Relaxed surfaces of NiMg4Cu4O9 (C2/m)

Miller indices refer to the conventional cell with roughly a = 27.5 Å, b = 4.1 Å, c = 3.1 Å, beta = 92.1°. A slab's termination, or an adsorbate's site, needn't be the most stable one. Unless it was free, the lattice is the bulk crystal's, which may come from another functional.

A (80-1) slab (40 Cu, 40 Mg, 10 Ni and 90 O atoms), relaxed in r2SCAN:
180
Lattice="8.1359 0 0 -2.0335 17.9485 0 0 0 24.6025" pbc="T T F"
O 0.001 7.986 7.31
O 4.069 7.986 7.31
Cu -0.001 9.93 7.342
Cu 4.067 9.93 7.342
O 2.036 10.004 7.338
O 6.104 10.004 7.338
O 0.002 15.965 7.323
O 4.07 15.965 7.323
O 0.002 0.024 7.42
O 4.07 0.024 7.42
Cu 0 17.897 7.423
Cu 4.068 17.897 7.423
Mg 2.035 7.973 7.54
Mg 6.103 7.973 7.54
Cu 2.038 11.906 7.526
Cu 6.106 11.906 7.526
Cu 0.003 1.909 7.649
Cu 4.071 1.909 7.649
Mg 0.002 13.917 7.637
O 2.036 13.861 7.631
Mg 4.07 13.917 7.637
O 6.104 13.861 7.631
Mg 2.036 15.962 7.57
Mg 6.104 15.962 7.57
O 2.036 5.917 7.684
O 6.103 5.917 7.684
Ni 0.002 5.969 7.676
Ni 4.07 5.969 7.676
O 0.002 11.853 7.697
O 4.07 11.853 7.697
O 2.035 1.854 7.839
O 6.103 1.854 7.839
O 0.002 3.839 7.833
O 4.07 3.839 7.833
Mg 2.036 3.912 7.866
Mg 6.104 3.912 7.866
O 0.001 6.048 9.687
O 4.069 6.048 9.687
O 2.037 8.045 9.651
O 6.105 8.045 9.651
O 0.002 13.98 9.692
O 4.07 13.98 9.692
O 2.037 15.968 9.675
O 6.105 15.968 9.675
Cu 0.001 7.99 9.801
Cu 4.069 7.99 9.801
Ni 0.001 3.934 9.946
Ni 4.069 3.934 9.946
Mg 2.035 6.011 9.866
Mg 6.103 6.011 9.866
Mg 0.002 11.881 9.921
Mg 4.07 11.881 9.921
Mg 2.036 13.925 9.878
Mg 6.104 13.925 9.878
Cu 0.001 15.913 9.852
Cu 4.069 15.913 9.852
O 2.035 3.933 9.955
O 6.103 3.933 9.955
Cu 2.036 9.945 9.952
Cu 6.104 9.945 9.952
Cu 2.036 17.865 10.02
Cu 6.104 17.865 10.02
Mg 2.035 1.873 10.069
Mg 6.103 1.873 10.069
O 2.035 11.87 10.091
O 6.103 11.87 10.091
O 0.001 1.834 10.243
O 4.069 1.834 10.243
O 0 9.861 10.202
O 4.068 9.861 10.202
O 0 17.787 10.286
O 4.068 17.787 10.286
O 0.001 4.077 11.984
O 4.069 4.077 11.984
O 2.036 6.068 11.979
O 6.104 6.068 11.979
O 2.036 14.006 12.013
O 6.104 14.006 12.013
O 0.002 12.004 12.076
O 4.069 12.004 12.076
Mg 2.035 4.015 12.185
Mg 6.103 4.015 12.185
Cu 0 5.997 12.189
Cu 4.068 5.997 12.189
Cu 0 13.924 12.225
Cu 4.068 13.924 12.225
Ni 0.001 1.966 12.301
O 2.035 1.966 12.301
Ni 4.069 1.966 12.301
O 6.103 1.966 12.301
Mg 0.001 9.924 12.347
Mg 4.069 9.924 12.347
Mg 2.035 11.956 12.255
Mg 6.103 11.956 12.255
Cu 2.036 7.957 12.378
Cu 6.104 7.957 12.378
Cu 2.036 15.884 12.413
Cu 6.104 15.884 12.413
Mg 0.001 17.866 12.418
Mg 4.069 17.866 12.418
O 2.034 9.876 12.526
O 6.102 9.876 12.526
O 0 7.874 12.589
O 4.068 7.874 12.589
O 0 15.813 12.623
O 4.068 15.813 12.623
O 2.035 17.804 12.618
O 6.103 17.804 12.618
O 2.036 4.094 14.317
O 6.104 4.094 14.317
O 0 2.098 14.359
O 4.068 2.098 14.359
O 2.036 12.019 14.4
O 6.104 12.019 14.4
Mg 2.034 2.059 14.534
Mg 6.102 2.059 14.534
O 0.001 10.011 14.511
O 4.069 10.011 14.511
O 2.034 -0.001 14.647
O 6.102 -0.001 14.647
Cu 0 4.016 14.582
Cu 4.068 4.016 14.582
Ni 0 -0.002 14.657
Ni 4.068 -0.002 14.657
Mg 0 7.956 14.724
Mg 4.068 7.956 14.724
Mg 2.034 9.999 14.682
Mg 6.102 9.999 14.682
Cu 0 11.936 14.651
Cu 4.068 11.936 14.651
Mg 0.001 15.87 14.736
Mg 4.069 15.87 14.736
Cu 2.035 5.967 14.751
Cu 6.103 5.967 14.751
Cu 2.035 13.89 14.801
Cu 6.103 13.89 14.801
O -0.001 5.913 14.928
O 4.067 5.913 14.928
O 2.034 7.901 14.91
O 6.102 7.901 14.91
O 2.035 15.833 14.916
O 6.103 15.833 14.916
O -0.001 13.835 14.952
O 4.067 13.835 14.952
Mg 2.034 0.02 16.737
Mg 6.102 0.02 16.737
O 0 0.093 16.77
O 4.068 0.093 16.77
O 2.034 2.078 16.764
O 6.102 2.078 16.764
O 2.034 10.028 16.905
O 6.102 10.028 16.905
Ni 2.034 15.912 16.927
Ni 6.102 15.912 16.927
O 0.001 15.964 16.918
O 4.068 15.964 16.918
Cu -0.002 2.023 16.954
Cu 4.066 2.023 16.954
Mg 0 5.919 17.032
Mg 4.068 5.919 17.032
O 0 8.02 16.971
Mg 2.034 7.963 16.965
O 4.068 8.02 16.971
Mg 6.102 7.963 16.965
Cu -0.002 9.974 17.077
Cu 4.066 9.974 17.077
Mg 0.001 13.907 17.063
Mg 4.069 13.907 17.063
O -0.001 3.908 17.182
O 4.067 3.908 17.182
Cu 2.036 3.984 17.179
Cu 6.104 3.984 17.179
O 2.034 5.916 17.279
O 6.102 5.916 17.279
O 0 11.877 17.265
O 4.068 11.877 17.265
Cu 2.037 11.95 17.261
Cu 6.105 11.95 17.261
O 2.035 13.895 17.293
O 6.103 13.895 17.293

A (60-1) slab (32 Cu, 32 Mg, 8 Ni and 72 O atoms), relaxed in r2SCAN:
144
Lattice="8.1359 0 0 2.0337 16.1579 0 0 0 24.5003" pbc="T T F"
O 2.036 12.491 7.167
Mg 4.07 12.502 7.207
O 6.104 12.491 7.167
Mg 8.138 12.502 7.207
Cu 2.037 10.591 7.398
Cu 6.105 10.591 7.398
Cu 4.068 8.64 7.514
Cu 8.136 8.64 7.514
O 2.036 8.703 7.477
O 6.104 8.703 7.477
O 4.069 10.57 7.616
O 8.137 10.57 7.616
O 4.069 6.738 7.753
O 8.137 6.738 7.753
Mg 2.035 6.777 8.002
Mg 6.103 6.777 8.002
Ni 4.069 4.852 8.442
Ni 8.137 4.852 8.442
O 2.035 4.807 8.46
O 6.103 4.807 8.46
O 4.07 2.806 8.893
O 8.138 2.806 8.893
Mg 2.036 2.882 8.922
Mg 6.104 2.882 8.922
Cu 4.071 0.886 8.973
Cu 8.139 0.886 8.973
O 2.036 15.155 9.036
O 6.104 15.155 9.036
O 4.07 13.154 9.102
O 8.138 13.154 9.102
Cu 4.067 15.093 9.073
Cu 8.135 15.093 9.073
O 2.035 0.86 9.173
O 6.103 0.86 9.173
Mg 2.035 13.114 9.268
Mg 6.103 13.114 9.268
Mg 4.069 11.037 9.777
Mg 8.137 11.037 9.777
O 2.035 11.071 9.923
O 6.103 11.071 9.923
O 2.036 7.212 10.085
O 6.104 7.212 10.085
Cu 2.036 9.138 10.091
Cu 6.104 9.138 10.091
Cu 4.069 7.18 10.25
Cu 8.136 7.18 10.25
O 4.069 5.246 10.418
O 8.137 5.246 10.418
O 4.068 9.086 10.365
O 8.136 9.086 10.365
Mg 2.035 5.245 10.611
Mg 6.103 5.245 10.611
O 2.035 3.204 10.983
Ni 4.069 3.207 10.971
O 6.103 3.204 10.983
Ni 8.137 3.207 10.971
Mg 2.035 1.179 11.356
Mg 6.103 1.179 11.356
O 4.07 1.162 11.525
O 8.137 1.162 11.525
O 2.037 13.458 11.459
O 6.105 13.458 11.459
Cu 2.036 15.374 11.533
Cu 6.104 15.374 11.533
Cu 4.068 13.415 11.698
Cu 8.136 13.415 11.698
O 4.068 15.342 11.803
O 8.136 15.342 11.803
O 4.069 11.497 11.854
O 8.137 11.497 11.854
Mg 2.035 11.481 12.024
Mg 6.103 11.481 12.024
Mg 4.069 9.464 12.477
Mg 8.137 9.464 12.477
O 2.035 9.448 12.646
O 6.102 9.448 12.646
O 2.036 5.603 12.697
O 6.104 5.603 12.697
Cu 2.036 7.53 12.802
Cu 6.104 7.53 12.802
O 4.069 3.625 12.975
O 8.137 3.625 12.975
Cu 4.068 5.571 12.967
Cu 8.136 5.571 12.967
O 4.067 7.487 13.041
O 8.135 7.487 13.041
Mg 2.035 3.608 13.144
Mg 6.103 3.608 13.144
O 2.035 1.583 13.517
Ni 4.069 1.58 13.529
O 6.103 1.583 13.517
Ni 8.137 1.58 13.529
Mg 4.069 15.7 13.889
Mg 8.137 15.7 13.889
O 2.036 11.859 14.135
O 6.104 11.859 14.135
O 2.035 15.698 14.082
O 6.103 15.698 14.082
Cu 2.035 13.765 14.25
Cu 6.103 13.765 14.25
Cu 4.068 11.807 14.409
Cu 8.136 11.807 14.409
O 4.068 13.733 14.415
O 8.136 13.733 14.415
O 4.069 9.874 14.578
O 8.137 9.874 14.578
Mg 2.035 9.908 14.724
Mg 6.103 9.908 14.724
Mg 4.069 7.831 15.233
Mg 8.136 7.831 15.233
O 2.035 3.927 15.327
O 6.103 3.927 15.327
Cu 2.037 5.852 15.428
Cu 6.105 5.852 15.428
O 2.034 7.791 15.398
O 6.102 7.791 15.398
Cu 4.067 3.901 15.528
Cu 8.135 3.901 15.528
O 4.068 5.79 15.464
O 8.136 5.79 15.464
Mg 2.035 1.905 15.578
Mg 6.103 1.905 15.578
O 4.069 1.981 15.607
O 8.136 1.981 15.607
O 4.069 16.137 16.041
O 8.137 16.137 16.041
Ni 2.035 16.092 16.058
Ni 6.103 16.092 16.058
Mg 4.069 14.168 16.498
Mg 8.137 14.168 16.498
O 2.035 14.207 16.747
O 6.103 14.207 16.747
O 2.035 10.375 16.884
O 6.103 10.375 16.884
O 4.068 12.242 17.023
O 8.135 12.242 17.023
Cu 2.036 12.304 16.987
Cu 6.104 12.304 16.987
Cu 4.067 10.354 17.102
Cu 8.135 10.354 17.102
Mg 2.034 8.443 17.293
Mg 6.102 8.443 17.293
O 4.068 8.454 17.333
O 8.136 8.454 17.333
